Relaxed crystal structures

ZnO (Fm-3m), relaxed in HSE06:
{"group": "Fm-3m", "cell": {"a": 4.274}, "sites": [["Zn", "4a", 0, 0, 0], ["O", "4b", 0.5, 0.5, 0.5]]}

La2ZnO4 (I4/mmm), relaxed in HSE06:
{"group": "I4/mmm", "cell": {"a": 3.906, "c": 12.62}, "sites": [["La", "4e", 0, 0, 0.363], ["Zn", "2a", 0, 0, 0], ["O", "4c", 0, 0.5, 0], ["O", "4e", 0, 0, 0.182]]}

Mg2ZnO3 (I4/mmm), relaxed in HSE06:
{"group": "I4/mmm", "cell": {"a": 2.992, "c": 12.666}, "sites": [["Zn", "2a", 0, 0, 0], ["Mg", "4e", 0, 0, 0.3341], ["O", "2b", 0, 0, 0.5], ["O", "4e", 0, 0, 0.1681]]}
